Relaxed point defects in UO2Cl2 (Pnma)

Each is one defect in a periodic cell, named by the atoms that it adds and removes. Nearby atoms may have rearranged, and its site needn't be the most stable one. Unless it was free, the lattice is the bulk crystal's, which may come from another functional.

N in place of one O atom (Cl24NO23U12, charge +1), loosely relaxed in r2SCAN:
60
Lattice="5.7923 -8.4704 0 5.7923 0 -8.7895 5.7923 8.4704 8.7895" pbc="T T T"
Cl 6.76 -0.491 -7.708
O 10.525 -6.34 -6.969
Cl 9.507 -0.467 -5.557
Cl 9.673 -3.712 -5.473
U 9.073 -6.357 -5.014
U 8.964 2.11 -5.049
O 6.849 -2.117 -4.767
O 10.457 -6.347 -3.918
U 8.252 -2.168 -3.702
Cl 7.656 -7.978 -3.287
Cl 7.662 3.692 -3.254
Cl 7.647 -4.745 -3.235
Cl 7.712 0.546 -3.202
O 9.656 -2.16 -2.512
O 3.883 -2.065 -2.523
O 12.559 -2.162 -1.829
O 6.752 -2.08 -1.799
Cl 10.603 0.487 -1.174
Cl 10.599 3.697 -1.196
Cl 4.694 -4.694 -1.135
Cl 10.483 -4.761 -0.89
Cl 4.694 0.552 -0.902
U 11.186 6.335 -0.654
U 5.36 -2.106 -0.589
U 11.193 -2.119 -0.593
O 7.453 -6.358 -0.543
O 7.527 2.115 -0.501
O 13.404 2.115 -0.472
O 9.801 6.294 0.436
O 3.989 -2.121 0.517
O 9.83 -2.061 0.521
U 6.08 -6.357 0.562
U 12.019 2.116 0.617
U 6.262 2.12 0.744
Cl 6.764 -3.743 1.097
Cl 12.639 -0.505 1.095
Cl 12.614 4.727 1.088
Cl 6.834 -0.473 1.17
Cl 6.859 4.713 1.154
O 10.639 2.106 1.837
O 1.839 2.11 2.449
N 5.039 2.119 2.419
O 7.822 2.13 2.485
O 13.482 2.117 2.561
Cl 9.5 -3.772 3.205
Cl 9.732 -0.516 3.309
Cl 9.791 4.725 3.31
Cl 9.726 7.982 3.28
O 5.211 2.127 3.815
U 9.169 2.127 3.765
O 6.954 6.339 3.904
O 6.835 -2.09 3.975
O 10.528 2.1 4.886
U 8.246 -2.082 5.032
U 8.317 6.366 5.021
Cl 7.667 0.519 5.494
Cl 7.703 3.731 5.475
O 9.654 -2.139 6.206
O 6.774 6.351 6.92
Cl 10.477 0.469 7.653

N in place of one O atom (Cl24NO23U12, charge +3), loosely relaxed in r2SCAN:
60
Lattice="5.7923 -8.4704 0 5.7923 0 -8.7895 5.7923 8.4704 8.7895" pbc="T T T"
Cl 6.794 -0.491 -7.666
O 10.557 -6.346 -6.963
O 7.647 2.13 -6.155
Cl 9.68 -3.689 -5.465
Cl 9.535 -0.259 -5.492
U 9.069 -6.402 -5.061
O 6.852 -2.222 -4.817
U 8.756 2.12 -4.682
O 10.443 -6.375 -3.952
U 8.216 -2.295 -3.709
Cl 7.666 -7.98 -3.295
Cl 7.355 3.763 -3.307
Cl 7.644 -4.809 -3.225
Cl 7.419 0.477 -3.242
O 15.395 -2.081 -2.579
O 9.607 -2.233 -2.503
O 3.883 -2.061 -2.513
O 12.516 -2.106 -1.884
O 6.739 -2.152 -1.826
Cl 10.574 3.708 -1.268
Cl 10.532 0.485 -1.248
Cl 4.715 -4.718 -1.113
Cl 10.576 -4.816 -0.895
Cl 4.793 0.585 -0.885
U 11.2 6.36 -0.651
U 5.35 -2.17 -0.609
U 11.163 -2.085 -0.634
O 7.684 2.126 -0.61
O 7.552 -6.349 -0.451
O 13.377 2.105 -0.534
O 9.812 6.322 0.432
O 4.01 -2.093 0.53
O 9.828 -2.112 0.514
U 6.144 -6.367 0.608
U 6.411 2.118 0.633
U 12.007 2.125 0.57
Cl 12.603 -0.526 1.035
Cl 6.785 -3.713 1.123
Cl 6.905 -0.387 1.145
Cl 6.893 4.644 1.127
Cl 12.608 4.706 1.054
O 10.629 2.107 1.802
O 7.798 2.148 2.403
O 13.487 2.082 2.505
N 4.973 2.106 2.785
Cl 9.548 -3.953 3.309
Cl 9.743 -0.519 3.3
Cl 9.774 4.724 3.251
Cl 9.717 7.956 3.252
U 9.192 2.169 3.705
O 6.861 -1.975 3.908
O 6.951 6.339 3.903
O 5.376 2.122 3.953
O 10.544 2.137 4.833
U 8.227 -1.968 5.02
U 8.313 6.38 5.024
Cl 7.713 3.723 5.428
Cl 7.689 0.584 5.493
O 6.777 6.355 6.912
Cl 10.559 0.498 7.65

N in place of one O atom (Cl24NO23U12, atomic moments summing to 0.9 μB), loosely relaxed in r2SCAN:
60
Lattice="5.7923 -8.4704 0 5.7923 0 -8.7895 5.7923 8.4704 8.7895" pbc="T T T"
Cl 6.834 -0.5 -7.683
O 10.618 -6.356 -6.933
Cl 9.732 -3.748 -5.506
Cl 9.73 -0.516 -5.508
U 9.129 2.12 -5.063
U 9.083 -6.356 -5.026
O 6.933 -2.125 -4.872
O 10.452 -6.36 -3.913
O 10.498 2.119 -3.947
U 8.31 -2.12 -3.771
Cl 7.656 -7.976 -3.293
Cl 7.663 -4.734 -3.288
Cl 7.676 0.497 -3.306
Cl 7.675 3.738 -3.304
O 3.889 -2.119 -2.549
O 9.687 -2.121 -2.548
O 6.789 -2.127 -1.852
O 12.579 -2.114 -1.846
Cl 4.761 -4.731 -1.103
Cl 10.563 -4.739 -1.138
Cl 4.774 0.502 -1.142
Cl 10.545 0.496 -1.108
Cl 10.551 3.745 -1.115
U 5.413 -2.128 -0.632
U 11.203 -2.109 -0.627
U 11.198 6.357 -0.634
O 7.569 -6.357 -0.48
O 7.553 2.122 -0.458
O 13.344 2.121 -0.483
O 4.035 -2.104 0.469
O 9.821 -2.13 0.469
O 9.822 6.358 0.469
U 6.201 -6.357 0.632
U 6.135 2.118 0.605
U 11.971 2.126 0.622
Cl 6.835 -3.738 1.103
Cl 6.819 -0.495 1.092
Cl 12.618 -0.489 1.107
Cl 6.81 4.734 1.101
Cl 12.622 4.733 1.102
N 4.739 2.124 1.795
O 10.594 2.128 1.842
O 1.94 2.119 2.517
O 7.679 2.122 2.549
O 13.502 2.12 2.538
Cl 9.722 -3.716 3.28
Cl 9.714 -0.486 3.276
Cl 9.716 4.736 3.278
Cl 9.731 7.976 3.282
U 9.058 2.124 3.76
O 6.923 -2.109 3.918
O 6.931 6.36 3.91
O 10.433 2.122 4.864
U 8.302 -2.113 5.017
U 8.305 6.354 5.016
Cl 7.648 0.498 5.503
Cl 7.649 3.75 5.503
O 9.682 -2.11 6.237
O 6.784 6.358 6.935
Cl 10.56 0.5 7.681

N in place of one O atom (Cl24NO23U12, charge +2, atomic moments summing to 0.7 μB), loosely relaxed in r2SCAN:
60
Lattice="5.7923 -8.4704 0 5.7923 0 -8.7895 5.7923 8.4704 8.7895" pbc="T T T"
Cl 6.782 -0.489 -7.689
O 10.542 -6.344 -6.961
O 7.64 2.117 -6.243
Cl 9.673 -3.704 -5.468
Cl 9.507 -0.388 -5.49
U 9.07 -6.38 -5.033
U 8.864 2.111 -4.857
O 6.851 -2.17 -4.793
O 10.452 -6.359 -3.935
U 8.234 -2.231 -3.705
Cl 7.663 -7.98 -3.286
Cl 7.534 3.718 -3.256
Cl 7.642 -4.776 -3.228
Cl 7.571 0.521 -3.206
O 15.422 -2.11 -2.576
O 9.629 -2.198 -2.503
O 3.884 -2.061 -2.511
O 12.536 -2.133 -1.854
O 6.745 -2.114 -1.808
Cl 10.561 0.484 -1.199
Cl 10.589 3.703 -1.224
Cl 4.7 -4.702 -1.114
Cl 10.544 -4.794 -0.905
Cl 4.761 0.575 -0.906
U 5.355 -2.136 -0.596
U 11.176 -2.101 -0.614
O 7.63 2.121 -0.556
U 11.196 6.348 -0.649
O 7.502 -6.348 -0.494
O 13.389 2.105 -0.5
O 9.811 6.308 0.439
O 4.001 -2.092 0.529
O 9.825 -2.1 0.518
U 6.112 -6.36 0.589
U 12.013 2.12 0.599
U 6.348 2.122 0.674
Cl 6.775 -3.724 1.114
Cl 12.615 -0.52 1.071
Cl 6.875 4.673 1.139
Cl 12.615 4.716 1.073
Cl 6.86 -0.419 1.168
O 10.635 2.108 1.826
O 7.813 2.143 2.43
N 4.977 2.116 2.501
O 13.484 2.097 2.537
Cl 9.515 -3.851 3.276
Cl 9.734 -0.515 3.304
Cl 9.785 4.726 3.285
Cl 9.723 7.969 3.27
U 9.172 2.15 3.734
O 5.264 2.115 3.782
O 6.853 -2.036 3.942
O 6.957 6.338 3.905
O 10.525 2.118 4.862
U 8.239 -2.025 5.029
U 8.318 6.371 5.027
Cl 7.674 0.551 5.49
Cl 7.71 3.728 5.454
O 6.777 6.353 6.917
Cl 10.52 0.486 7.656
